Relaxed structures: Fm-3m BaF2(111) on Fm-3m RbF(100)

7 cells of BaF2(111) on 8 of RbF(100), with [1-21] along [011]; the film is strained by +4.8% and +3.8% in the plane and −3.4% along its normal. The learned potential PET-MAD placed the film on the substrate, for up to three pairs of terminations. DFT then relaxed up to 6 Å on each side of the interface, with the rest of the substrate held and the rest of the film rigid, and the same atoms of each slab alone.

The interface (42 Ba, 140 F and 56 Rb atoms), relaxed in r2SCAN+rVV10:
238
Lattice="-7.9028 0 0 -3.9514 -15.8057 0 0 0 51.2" pbc="T T F"
Rb -7.903 -11.854 6.714
Rb -3.951 -11.854 6.714
Rb -7.903 -7.902 6.714
Rb -3.951 -7.902 6.714
Rb -7.903 -3.951 6.714
Rb -3.951 -3.951 6.714
Rb -3.951 0.001 6.714
Rb 0 0.001 6.714
F -9.879 -13.831 6.767
F -5.927 -13.831 6.767
F -9.879 -9.879 6.767
F -5.927 -9.879 6.767
F -5.927 -5.928 6.767
F -1.976 -5.928 6.767
F -5.927 -1.976 6.767
F -1.976 -1.976 6.767
F -7.902 -15.801 9.488
F -3.951 -15.801 9.488
Rb -9.869 -13.821 9.518
Rb -5.917 -13.821 9.518
F -7.902 -11.85 9.488
F -3.951 -11.85 9.488
Rb -9.869 -9.87 9.518
Rb -5.917 -9.87 9.518
F -7.902 -7.898 9.488
F -3.951 -7.898 9.488
Rb -5.917 -5.918 9.518
Rb -1.966 -5.918 9.518
F -7.902 -3.947 9.488
F -3.951 -3.947 9.488
Rb -5.917 -1.967 9.518
Rb -1.966 -1.967 9.518
F -9.879 -13.83 12.313
F -5.927 -13.83 12.313
Rb -7.903 -11.854 12.313
Rb -3.951 -11.854 12.313
F -9.879 -9.879 12.313
F -5.927 -9.879 12.313
Rb -7.903 -7.903 12.313
Rb -3.951 -7.903 12.313
F -5.927 -5.927 12.313
F -1.976 -5.927 12.313
Rb -7.903 -3.951 12.313
Rb -3.951 -3.951 12.313
F -5.927 -1.976 12.313
F -1.976 -1.976 12.313
Rb -3.951 0 12.313
Rb 0 0 12.313
Rb -9.879 -13.83 15.108
Rb -5.927 -13.83 15.108
F -7.903 -11.854 15.108
F -3.951 -11.854 15.108
Rb -9.879 -9.879 15.108
Rb -5.927 -9.879 15.108
F -7.903 -7.903 15.108
F -3.951 -7.903 15.108
Rb -5.927 -5.927 15.108
Rb -1.976 -5.927 15.108
F -7.903 -3.951 15.108
F -3.951 -3.951 15.108
Rb -5.927 -1.976 15.108
Rb -1.976 -1.976 15.108
F -3.951 0 15.108
F 0 0 15.108
F -9.879 -13.83 17.902
F -5.927 -13.83 17.902
Rb -7.903 -11.854 17.902
Rb -3.951 -11.854 17.902
F -9.879 -9.879 17.902
F -5.927 -9.879 17.902
Rb -7.903 -7.903 17.902
Rb -3.951 -7.903 17.902
F -5.927 -5.927 17.902
F -1.976 -5.927 17.902
Rb -7.903 -3.951 17.902
Rb -3.951 -3.951 17.902
F -5.927 -1.976 17.902
F -1.976 -1.976 17.902
Rb -3.951 0 17.902
Rb 0 0 17.902
F -7.868 -11.86 20.637
Rb -9.883 -9.875 20.642
F -7.86 -7.894 20.626
Rb -9.892 -13.814 20.69
Rb -5.928 -13.843 20.735
F -4.008 -11.854 20.744
Rb -5.926 -9.879 20.726
Rb -5.929 -5.919 20.735
Rb -1.987 -5.939 20.67
F -7.885 -3.95 20.671
F -3.99 -3.948 20.726
Rb -1.982 -2.01 20.741
Rb -5.933 -1.946 20.738
F -3.939 -0.002 20.681
F -0.029 -0.006 20.73
F -4.007 -7.898 20.752
F -9.815 -9.875 23.284
F -9.834 -13.728 23.4
Rb -7.875 -11.851 23.405
Rb -7.889 -7.908 23.397
F -1.932 -6.013 23.359
Rb -7.872 -3.946 23.447
Rb -3.954 -15.752 23.531
Rb -3.945 -4.023 23.526
Rb -3.933 -0.008 23.458
Rb -3.94 -11.799 23.571
Rb -3.945 -7.935 23.587
F -1.948 -2.113 23.61
F -5.907 -1.843 23.646
F -5.937 -13.887 23.789
F -5.958 -9.874 23.791
F -5.94 -5.883 23.789
F -3.478 -9.909 25.874
F -3.463 -5.373 25.941
F -11.369 -14.47 25.958
F -7.448 -12.135 26.044
F -7.455 -7.685 26.044
F -7.431 -3.201 26.017
F -3.474 -0.818 26.017
Ba -6.07 -14.366 26.596
Ba -6.076 -9.908 26.592
Ba -6.072 -5.454 26.595
Ba -2.115 -3.063 26.636
Ba -6.069 -0.96 26.626
Ba -10.022 -12.213 26.703
Ba -2.118 -7.626 26.72
F -8.734 -14.431 27.45
F -4.722 -12.155 27.421
F -4.727 -7.669 27.427
F -4.742 -3.154 27.423
F -0.791 -0.873 27.431
F -8.773 -9.915 27.467
F -8.735 -5.393 27.453
F -6.071 -14.41 29.234
F -6.076 -9.912 29.24
F -6.072 -5.409 29.234
F -2.126 -3.118 29.232
F -6.072 -0.904 29.233
F -10.03 -12.179 29.263
F -2.127 -7.639 29.27
Ba -8.697 -14.449 30.063
Ba -4.764 -12.164 30.068
Ba -8.699 -9.918 30.071
Ba -4.771 -7.659 30.069
Ba -8.702 -5.376 30.062
Ba -4.755 -3.154 30.055
Ba -0.802 -0.865 30.057
F -11.338 -14.427 30.877
F -7.386 -12.17 30.877
F -3.435 -9.912 30.877
F -7.386 -7.654 30.877
F -3.435 -5.396 30.877
F -7.386 -3.138 30.877
F -3.435 -0.88 30.877
F -8.708 -14.426 32.7
F -4.756 -12.168 32.7
F -8.708 -9.91 32.7
F -4.756 -7.652 32.7
F -8.708 -5.394 32.7
F -4.757 -3.136 32.7
F -0.805 -0.878 32.7
Ba -11.339 -14.426 33.505
Ba -7.388 -12.168 33.505
Ba -3.436 -9.91 33.505
Ba -7.388 -7.652 33.505
Ba -3.436 -5.394 33.505
Ba -7.388 -3.136 33.505
Ba -3.436 -0.878 33.505
F -6.069 -14.427 34.309
F -10.021 -12.17 34.309
F -6.069 -9.912 34.309
F -2.118 -7.654 34.309
F -6.069 -5.396 34.309
F -2.118 -3.138 34.309
F -6.069 -0.88 34.309
F -11.342 -14.426 36.132
F -7.391 -12.168 36.132
F -3.439 -9.91 36.132
F -7.391 -7.652 36.132
F -3.439 -5.394 36.132
F -7.391 -3.136 36.132
F -3.439 -0.878 36.132
Ba -6.071 -14.426 36.937
Ba -10.022 -12.168 36.937
Ba -6.071 -9.91 36.937
Ba -2.119 -7.652 36.937
Ba -6.071 -5.394 36.937
Ba -2.119 -3.136 36.937
Ba -6.071 -0.878 36.937
F -8.703 -14.427 37.742
F -4.752 -12.17 37.742
F -8.703 -9.912 37.742
F -4.752 -7.654 37.742
F -8.703 -5.396 37.742
F -4.752 -3.138 37.742
F -0.801 -0.88 37.742
F -6.074 -14.426 39.565
F -10.025 -12.168 39.565
F -6.074 -9.91 39.565
F -2.122 -7.652 39.565
F -6.074 -5.394 39.565
F -2.122 -3.136 39.565
F -6.074 -0.878 39.565
Ba -8.712 -14.426 40.382
Ba -4.761 -12.168 40.382
Ba -8.712 -9.91 40.382
Ba -4.761 -7.653 40.382
Ba -8.712 -5.394 40.382
Ba -4.761 -3.137 40.382
Ba -0.809 -0.879 40.382
F -11.336 -14.424 41.205
F -7.384 -12.166 41.205
F -3.433 -9.908 41.205
F -7.384 -7.651 41.205
F -3.433 -5.393 41.205
F -7.384 -3.135 41.205
F -3.433 -0.877 41.205
F -8.707 -14.426 42.986
F -4.755 -12.168 42.986
F -8.707 -9.91 42.986
F -4.755 -7.652 42.986
F -8.707 -5.394 42.986
F -4.755 -3.136 42.986
F -0.804 -0.878 42.986
Ba -11.341 -14.429 43.796
Ba -7.39 -12.171 43.796
Ba -3.438 -9.913 43.796
Ba -7.39 -7.655 43.796
Ba -3.438 -5.397 43.796
Ba -7.39 -3.139 43.796
Ba -3.438 -0.881 43.796
F -6.069 -14.424 44.486
F -10.02 -12.166 44.486
F -6.069 -9.908 44.486
F -2.117 -7.65 44.486
F -6.069 -5.392 44.486
F -2.117 -3.134 44.486
F -6.069 -0.876 44.486

The strained slab of Fm-3m BaF2(111) alone (42 Ba and 84 F atoms), relaxed in r2SCAN+rVV10:
126
Lattice="-7.9028 0 0 -3.9514 -15.8057 0 0 0 32" pbc="T T F"
F -11.342 -14.435 6.736
F -7.388 -12.179 6.741
F -3.439 -9.918 6.735
F -7.393 -7.66 6.738
F -3.438 -5.403 6.738
F -7.392 -3.147 6.738
F -3.439 -0.886 6.74
Ba -6.079 -14.435 7.426
Ba -10.031 -12.176 7.427
Ba -6.077 -9.917 7.427
Ba -2.127 -7.659 7.426
Ba -6.078 -5.401 7.427
Ba -2.127 -3.146 7.428
Ba -6.079 -0.885 7.429
F -8.707 -14.432 8.235
F -4.753 -12.174 8.235
F -8.707 -9.918 8.235
F -4.757 -7.661 8.234
F -8.705 -5.4 8.237
F -4.756 -3.144 8.235
F -0.801 -0.887 8.237
F -6.077 -14.427 10.013
F -10.027 -12.17 10.014
F -6.078 -9.914 10.013
F -2.126 -7.653 10.013
F -6.075 -5.397 10.016
F -2.125 -3.138 10.016
F -6.074 -0.88 10.015
Ba -8.709 -14.428 10.838
Ba -4.759 -12.172 10.837
Ba -8.708 -9.913 10.836
Ba -4.757 -7.655 10.839
Ba -8.707 -5.397 10.838
Ba -4.756 -3.14 10.839
Ba -0.807 -0.881 10.839
F -11.338 -14.427 11.655
F -7.386 -12.17 11.655
F -3.435 -9.912 11.655
F -7.386 -7.654 11.655
F -3.435 -5.396 11.655
F -7.386 -3.138 11.655
F -3.435 -0.88 11.655
F -8.708 -14.426 13.478
F -4.756 -12.168 13.478
F -8.708 -9.91 13.478
F -4.756 -7.652 13.478
F -8.708 -5.394 13.478
F -4.757 -3.136 13.478
F -0.805 -0.878 13.478
Ba -11.339 -14.426 14.283
Ba -7.388 -12.168 14.283
Ba -3.436 -9.91 14.283
Ba -7.388 -7.652 14.283
Ba -3.436 -5.394 14.283
Ba -7.388 -3.136 14.283
Ba -3.436 -0.878 14.283
F -6.069 -14.427 15.088
F -10.021 -12.17 15.088
F -6.069 -9.912 15.088
F -2.118 -7.654 15.088
F -6.069 -5.396 15.088
F -2.118 -3.138 15.088
F -6.069 -0.88 15.088
F -11.342 -14.426 16.91
F -7.391 -12.168 16.91
F -3.439 -9.91 16.91
F -7.391 -7.652 16.91
F -3.439 -5.394 16.91
F -7.391 -3.136 16.91
F -3.439 -0.878 16.91
Ba -6.071 -14.426 17.715
Ba -10.022 -12.168 17.715
Ba -6.071 -9.91 17.715
Ba -2.119 -7.652 17.715
Ba -6.071 -5.394 17.715
Ba -2.119 -3.136 17.715
Ba -6.071 -0.878 17.715
F -8.703 -14.427 18.52
F -4.752 -12.17 18.52
F -8.703 -9.912 18.52
F -4.752 -7.654 18.52
F -8.703 -5.396 18.52
F -4.752 -3.138 18.52
F -0.801 -0.88 18.52
F -6.074 -14.426 20.343
F -10.025 -12.168 20.343
F -6.074 -9.91 20.343
F -2.122 -7.652 20.343
F -6.074 -5.394 20.343
F -2.122 -3.136 20.343
F -6.074 -0.878 20.343
Ba -8.712 -14.426 21.161
Ba -4.761 -12.168 21.161
Ba -8.712 -9.91 21.161
Ba -4.761 -7.653 21.161
Ba -8.712 -5.394 21.161
Ba -4.761 -3.137 21.161
Ba -0.809 -0.879 21.161
F -11.336 -14.424 21.983
F -7.384 -12.166 21.983
F -3.433 -9.908 21.983
F -7.384 -7.651 21.983
F -3.433 -5.393 21.983
F -7.384 -3.135 21.983
F -3.433 -0.877 21.983
F -8.707 -14.426 23.764
F -4.755 -12.168 23.764
F -8.707 -9.91 23.764
F -4.755 -7.652 23.764
F -8.707 -5.394 23.764
F -4.755 -3.136 23.764
F -0.804 -0.878 23.764
Ba -11.341 -14.429 24.574
Ba -7.39 -12.171 24.574
Ba -3.438 -9.913 24.574
Ba -7.39 -7.655 24.574
Ba -3.438 -5.397 24.574
Ba -7.39 -3.139 24.574
Ba -3.438 -0.881 24.574
F -6.069 -14.424 25.265
F -10.02 -12.166 25.265
F -6.069 -9.908 25.265
F -2.117 -7.65 25.265
F -6.069 -5.392 25.265
F -2.117 -3.134 25.265
F -6.069 -0.876 25.265
